Relaxed point defects in Sn2Sb2Te4S (P-3m1)

Each is one defect in a periodic cell, named by the atoms that it adds and removes. Nearby atoms may have rearranged, and its site needn't be the most stable one. Unless it was free, the lattice is the bulk crystal's, which may come from another functional.

Sb in place of one S atom (S6Sb15Sn14Te28, charge -1), relaxed in r2SCAN+rVV10:
63
Lattice="8.5758 7.4269 0 -2.144 11.1404 0 0 0 17.2812" pbc="T T T"
S 2.138 3.731 0.009
S 2.137 11.152 0.013
Sn 0.013 2.509 1.63
Sn 6.389 6.143 1.609
Sn 2.154 6.175 1.571
Sn 0.046 9.86 1.592
Sn 4.309 9.888 1.582
Sn 2.125 13.581 1.588
Sn 6.419 13.62 1.579
Te -0.004 5.003 3.536
Te 2.19 8.632 3.537
Te 6.424 8.654 3.488
Te -0.007 12.366 3.496
Te 4.283 12.369 3.467
Te 6.421 16.089 3.495
Te 4.225 4.898 3.555
Sb 2.155 3.699 5.481
Sb 0.01 7.395 5.483
Sb 4.266 7.417 5.487
Sb 2.134 11.122 5.516
Sb 6.434 11.108 5.512
Sb 4.295 14.841 5.501
Sb 6.422 18.542 5.543
Te -0.017 2.446 7.202
Te 6.478 6.136 7.21
Te 2.173 6.174 7.186
Te 0.041 9.911 7.201
Te 4.319 9.877 7.193
Te 2.169 13.598 7.184
Te 6.467 13.593 7.168
Te -0.034 4.98 10.104
Te 4.261 4.975 10.088
Te 2.111 8.696 10.081
Te 6.388 8.662 10.073
Te -0.052 12.436 10.064
Te 4.256 12.401 10.087
Te 6.447 16.125 10.07
Sb 0 0.021 11.733
Sb 2.132 3.725 11.77
Sb 4.291 7.441 11.767
Sb -0.007 7.457 11.763
Sb 2.157 11.146 11.79
Sb 6.414 11.168 11.794
Sb 4.269 14.861 11.794
Te 4.239 9.943 13.733
Te 6.435 13.572 13.744
Te 2.206 13.675 13.722
Te 0.008 2.489 13.781
Te 2.147 6.204 13.811
Te 6.437 6.208 13.78
Te 0.004 9.918 13.786
Sn 0 4.936 15.699
Sn 4.295 4.978 15.688
Sn 2.112 8.669 15.689
Sn 6.379 8.698 15.675
Sn 0.045 12.418 15.666
Sn 4.275 12.39 15.703
Sn 6.411 16.052 15.654
Sb -0.001 0.004 17.276
S 0.029 7.424 17.279
S 4.288 7.429 17.268
S 6.406 11.167 17.273
S 4.303 14.845 17.264

Sb in place of one Te atom (S7Sb15Sn14Te27, charge -1), relaxed in r2SCAN+rVV10:
63
Lattice="8.5758 7.4269 0 -2.144 11.1404 0 0 0 17.2812" pbc="T T T"
Sn 0.001 2.454 1.567
Sn 2.134 6.147 1.565
Sn 6.4 6.159 1.593
Sn -0.015 9.906 1.565
Sn 4.322 9.888 1.567
Sn 2.166 13.576 1.598
Sn 6.436 13.621 1.601
Te 4.303 4.953 3.405
Te 2.148 8.65 3.446
Te 4.274 12.365 3.421
Te 6.428 16.066 3.408
Te -0.007 4.929 3.451
Te 6.431 8.65 3.451
Te -0.01 12.363 3.455
Sb -0.002 7.421 5.429
Sb 4.288 7.393 5.439
Sb 2.163 11.129 5.44
Sb 4.292 14.839 5.433
Sb 0.014 0.081 5.61
Sb 2.055 3.646 5.604
Sb 6.513 11.066 5.611
Te 6.469 13.607 7.143
Te 2.165 6.179 7.152
Te 6.451 6.159 7.161
Te 0.056 9.882 7.154
Te 4.313 9.866 7.16
Te 2.195 13.591 7.152
Sb 0.029 2.455 7.318
Te -0.023 4.99 10.101
Te 4.255 4.975 10.105
Te 2.112 8.686 10.115
Te 6.39 8.687 10.102
Te -0.018 12.4 10.094
Te 4.262 12.404 10.105
Te 6.404 16.119 10.101
Sb -0.002 0.014 11.793
Sb 2.139 3.735 11.798
Sb 4.28 7.441 11.802
Sb -0.009 7.451 11.812
Sb 2.149 11.159 11.798
Sb 6.428 11.158 11.805
Sb 4.285 14.874 11.814
Te 0.004 2.488 13.79
Te 2.145 6.204 13.793
Te 6.44 6.194 13.79
Te 0.004 9.924 13.789
Te 4.301 9.916 13.797
Te 2.162 13.635 13.786
Te 6.435 13.634 13.792
Sn -0.001 4.96 15.721
Sn 4.284 4.961 15.721
Sn 2.134 8.674 15.731
Sn 6.428 8.683 15.714
Sn -0.004 12.383 15.721
Sn 4.277 12.396 15.724
Sn 6.426 16.104 15.729
S 2.112 3.732 17.246
S 0.007 7.435 17.238
S 4.263 7.445 17.236
S 2.138 11.142 17.234
S 6.436 11.091 17.248
S -2.072 11.157 17.236
S 4.284 14.857 17.24

Sb in place of one Sn atom (S7Sb15Sn13Te28, charge +1), relaxed in r2SCAN+rVV10:
63
Lattice="8.5758 7.4269 0 -2.144 11.1404 0 0 0 17.2812" pbc="T T T"
S -0.004 7.415 0.007
S 4.311 7.431 0.004
S 6.551 11.079 0.047
S 2.124 11.154 0.004
S -0.01 0.143 0.055
S 2.016 3.646 0.061
Sn 2.163 6.181 1.545
Sn 6.417 6.175 1.544
Sn 0.012 9.868 1.546
Sn 6.443 13.607 1.55
Sb 0.001 2.451 1.607
Sn 4.279 9.895 1.553
Sn 2.145 13.58 1.553
Te 0 4.935 3.447
Te 2.141 8.656 3.44
Te 6.435 8.661 3.435
Te -0.011 12.368 3.435
Te 4.288 4.947 3.459
Te 4.274 12.368 3.461
Te 6.425 16.072 3.454
Sb 2.151 3.688 5.457
Sb -0.019 7.446 5.472
Sb 4.274 7.377 5.481
Sb 2.183 11.122 5.489
Sb 6.443 11.13 5.471
Sb 4.292 14.84 5.451
Sb 6.427 18.551 5.465
Te 2.181 6.17 7.142
Te 6.468 13.6 7.15
Te 0.031 2.453 7.156
Te 6.465 6.169 7.154
Te 0.03 9.877 7.158
Te 4.31 9.889 7.157
Te 2.176 13.595 7.153
Te -0.034 4.977 10.118
Te 4.257 4.974 10.128
Te 2.106 8.68 10.125
Te 6.393 8.69 10.116
Te -0.034 12.399 10.118
Te 4.252 12.408 10.118
Te 6.397 16.12 10.129
Sb 0.012 0.027 11.788
Sb 2.119 3.747 11.791
Sb 4.263 7.434 11.821
Sb -0.012 7.457 11.812
Sb 2.155 11.148 11.804
Sb 6.419 11.136 11.787
Sb 4.279 14.871 11.83
Te -0.003 2.495 13.808
Te 2.155 6.201 13.818
Te 6.428 6.192 13.849
Te 0.004 9.91 13.815
Te 4.292 9.926 13.817
Te 2.154 13.626 13.838
Te 6.431 13.646 13.845
Sn 0.007 4.936 15.73
Sn 4.325 4.992 15.689
Sn 2.138 8.68 15.692
Sn 6.44 8.703 15.728
Sn -0.034 12.391 15.719
Sn 4.242 12.42 15.69
Sn 6.434 16.06 15.7
S 4.295 14.857 17.256

Sn in place of one S atom (S6Sb14Sn15Te28, charge -2), relaxed in r2SCAN+rVV10:
63
Lattice="8.5758 7.4269 0 -2.144 11.1404 0 0 0 17.2812" pbc="T T T"
S 2.158 3.734 0.008
S 2.146 11.151 0.015
Sn 0.016 2.458 1.608
Sn 2.163 6.178 1.573
Sn 6.427 6.17 1.576
Sn 0 9.883 1.562
Sn 4.305 9.889 1.583
Sn 2.132 13.587 1.59
Sn 6.424 13.613 1.58
Te -0.003 4.986 3.528
Te 2.185 8.641 3.533
Te 6.425 8.659 3.494
Te -0.001 12.361 3.507
Te 4.281 12.366 3.47
Te 6.415 16.089 3.504
Te 4.23 4.904 3.554
Sb 2.173 3.707 5.454
Sb 0.007 7.374 5.461
Sb 4.251 7.437 5.466
Sb 2.128 11.123 5.523
Sb 6.444 11.099 5.52
Sb 4.294 14.846 5.505
Sb 6.422 18.538 5.552
Te -0.015 2.445 7.205
Te 6.471 6.135 7.215
Te 2.172 6.18 7.179
Te 0.039 9.905 7.203
Te 4.328 9.874 7.204
Te 2.168 13.597 7.192
Te 6.467 13.597 7.17
Te -0.034 4.977 10.104
Te 4.259 4.976 10.086
Te 2.1 8.696 10.071
Te 6.389 8.67 10.074
Te -0.045 12.438 10.056
Te 4.259 12.395 10.097
Te 6.444 16.128 10.073
Sb 0.002 0.027 11.724
Sb 2.129 3.719 11.761
Sb 4.298 7.444 11.759
Sb -0.017 7.467 11.756
Sb 2.173 11.125 11.805
Sb 6.418 11.189 11.815
Sb 4.251 14.851 11.821
Te 4.248 9.935 13.736
Te 2.199 13.672 13.723
Te 0.012 2.491 13.773
Te 2.149 6.208 13.804
Te 6.434 6.211 13.763
Te 0.004 9.912 13.779
Te 6.433 13.585 13.751
Sn -0.006 4.941 15.702
Sn 4.287 4.968 15.686
Sn 2.115 8.665 15.69
Sn 6.425 8.675 15.702
Sn 0.003 12.393 15.701
Sn 4.267 12.391 15.703
Sn 6.408 16.102 15.678
S 0.022 7.401 17.276
S 4.275 7.433 17.27
Sn 8.573 7.431 17.277
S 6.417 11.192 17.275
S 4.285 14.837 17.26

Sn in place of one Te atom (S7Sb14Sn15Te27, charge -2), relaxed in r2SCAN+rVV10:
63
Lattice="8.5758 7.4269 0 -2.144 11.1404 0 0 0 17.2812" pbc="T T T"
Sn -0.002 2.453 1.567
Sn 2.112 6.123 1.573
Sn 6.379 6.163 1.612
Sn -0.027 9.935 1.576
Sn 4.357 9.886 1.577
Sn 2.165 13.556 1.622
Sn 6.449 13.631 1.624
Te -0.004 4.924 3.429
Te 4.299 4.958 3.392
Te 2.155 8.654 3.438
Te 6.438 8.653 3.433
Te -0.019 12.365 3.442
Te 4.283 12.363 3.411
Te 6.429 16.072 3.394
Sb -0.004 7.424 5.395
Sb 4.286 7.394 5.42
Sb 2.157 11.139 5.415
Sb 4.288 14.841 5.425
Sb 0.012 0.14 5.739
Sb 2.008 3.625 5.73
Sb 6.553 11.034 5.733
Te 2.171 6.19 7.14
Te 0.058 9.87 7.137
Te 2.202 13.595 7.146
Te 6.469 13.617 7.125
Te 6.45 6.15 7.161
Te 4.295 9.868 7.158
Sn 0.026 2.463 7.565
Te -0.03 12.401 10.046
Te -0.019 4.988 10.068
Te 4.26 4.981 10.095
Te 2.115 8.684 10.108
Te 6.389 8.683 10.061
Te 4.262 12.396 10.091
Te 6.406 16.117 10.085
Sb 0 0.01 11.777
Sb 2.131 3.736 11.786
Sb -0.007 7.446 11.807
Sb 4.29 7.439 11.793
Sb 6.431 11.147 11.799
Sb 2.14 11.159 11.782
Sb 4.286 14.867 11.82
Te 0.009 2.49 13.767
Te 2.141 6.202 13.779
Te 6.444 6.185 13.778
Te 0.005 9.923 13.777
Te 4.309 9.921 13.788
Te 2.167 13.64 13.772
Te 6.434 13.631 13.774
Sn 0.006 4.957 15.721
Sn 4.291 4.957 15.728
Sn 2.133 8.671 15.745
Sn 6.416 8.691 15.705
Sn -0.004 12.369 15.712
Sn 4.268 12.401 15.734
Sn 6.426 16.094 15.745
S 2.101 3.737 17.228
S 0.019 7.423 17.215
S 4.271 7.469 17.202
S 6.433 11.071 17.233
S -2.038 11.154 17.212
S 2.122 11.157 17.204
S 4.278 14.865 17.207

Sn in place of one Sb atom (S16Sb31Sn33Te64, charge -1), relaxed in r2SCAN+rVV10:
144
Lattice="17.1517 0 0 8.5758 14.8538 0 0 0 17.2812" pbc="T T T"
Sn 4.277 2.456 1.568
Sn 8.573 2.468 1.564
Sn 12.868 2.456 1.567
Sn 17.145 2.451 1.569
Sn 6.433 6.171 1.565
Sn 10.711 6.17 1.563
Sn 14.998 6.166 1.56
Sn 19.296 6.166 1.56
Sn 8.569 9.896 1.571
Sn 12.849 9.884 1.562
Sn 17.148 9.886 1.558
Sn 21.444 9.884 1.561
Sn 10.706 13.602 1.574
Sn 15 13.609 1.56
Sn 19.295 13.61 1.56
Sn 23.584 13.604 1.571
Te 6.433 1.25 3.446
Te 14.991 1.248 3.427
Te 2.161 1.251 3.428
Te 10.725 1.25 3.446
Te 4.292 4.952 3.449
Te 12.858 4.952 3.444
Te 6.437 8.666 3.448
Te 10.714 8.665 3.446
Te 8.574 12.359 3.428
Te 8.577 4.959 3.471
Te 17.153 4.95 3.456
Te 15.011 8.667 3.453
Te 19.3 8.667 3.453
Te 12.866 12.384 3.457
Te 17.156 12.383 3.453
Te 21.443 12.382 3.457
Sb 8.577 -0.001 5.461
Sn 17.149 0.005 5.474
Sb 6.422 3.707 5.458
Sb 10.726 3.707 5.457
Sb 15.028 3.713 5.49
Sb 19.272 3.712 5.49
Sb 4.291 7.426 5.461
Sb 8.571 7.433 5.461
Sb 12.858 7.422 5.458
Sb 17.151 7.424 5.462
Sb 15.006 11.14 5.466
Sb 19.296 11.139 5.467
Sb 10.728 11.16 5.49
Sb 23.573 11.163 5.491
Sb 12.847 14.836 5.487
Sb 21.454 14.834 5.489
Te 8.589 2.481 7.145
Te 6.445 6.194 7.147
Te 10.731 6.193 7.146
Te 4.29 2.476 7.159
Te 12.889 2.474 7.155
Te 17.166 2.548 7.18
Te 15.017 6.202 7.153
Te 19.316 6.205 7.151
Te 8.589 9.922 7.157
Te 12.882 9.9 7.153
Te 17.166 9.906 7.15
Te 21.451 9.902 7.155
Te 10.784 13.592 7.172
Te 15.033 13.621 7.152
Te 19.3 13.618 7.156
Te 23.542 13.591 7.18
Te 2.134 1.235 10.117
Te 6.424 1.232 10.12
Te 10.709 1.231 10.12
Te 14.997 1.232 10.117
Te 4.278 4.949 10.12
Te 8.566 4.946 10.12
Te 12.853 4.948 10.12
Te 17.141 4.965 10.124
Te 6.422 8.661 10.119
Te 10.711 8.66 10.12
Te 15.001 8.665 10.125
Te 19.285 8.663 10.123
Te 8.564 12.374 10.119
Te 12.863 12.368 10.121
Te 17.139 12.37 10.127
Te 21.413 12.366 10.123
Sb 0.004 0.001 11.803
Sb 4.298 0.001 11.806
Sb 8.579 0.005 11.814
Sb 12.861 -0.001 11.805
Sb 2.15 3.722 11.806
Sb 6.44 3.717 11.811
Sb 10.721 3.717 11.811
Sb 15.011 3.721 11.805
Sb 4.294 7.428 11.812
Sb 8.579 7.424 11.81
Sb 12.866 7.428 11.812
Sb 17.154 7.43 11.813
Sb 6.43 11.137 11.806
Sb 10.729 11.14 11.806
Sb 15.009 11.146 11.817
Sb 19.297 11.143 11.814
Te 4.291 2.472 13.804
Te 8.578 2.469 13.797
Te 12.867 2.472 13.804
Te 17.154 2.471 13.806
Te 6.434 6.184 13.799
Te 10.722 6.185 13.796
Te 15.006 6.184 13.808
Te 19.302 6.185 13.808
Te 8.578 9.897 13.805
Te 12.86 9.895 13.811
Te 17.15 9.903 13.833
Te 21.446 9.897 13.809
Te 10.72 13.613 13.807
Te 15.009 13.619 13.813
Te 19.298 13.617 13.811
Te 23.588 13.613 13.806
Sn 2.156 1.259 15.715
Sn 6.441 1.27 15.722
Sn 10.725 1.268 15.719
Sn 15.011 1.259 15.715
Sn 4.306 4.965 15.721
Sn 8.583 4.968 15.726
Sn 12.858 4.965 15.72
Sn 17.159 4.966 15.717
Sn 6.448 8.673 15.721
Sn 10.715 8.673 15.722
Sn 15.011 8.681 15.715
Sn 19.305 8.682 15.715
Sn 8.582 12.389 15.716
Sn 12.866 12.398 15.719
Sn 17.159 12.399 15.717
Sn 21.45 12.398 15.719
S 10.702 3.727 17.25
S 8.577 7.398 17.249
S 8.576 0.005 17.274
S 12.855 -0.001 17.259
S 6.456 3.729 17.252
S 15.006 3.727 17.258
S 19.299 3.724 17.261
S 4.288 7.426 17.274
S 12.863 7.426 17.273
S 17.154 7.424 17.274
S 6.426 11.131 17.262
S 10.727 11.13 17.262
S 15.005 11.143 17.275
S 19.301 11.144 17.276
S 8.577 14.852 17.274
S 12.875 14.852 17.261
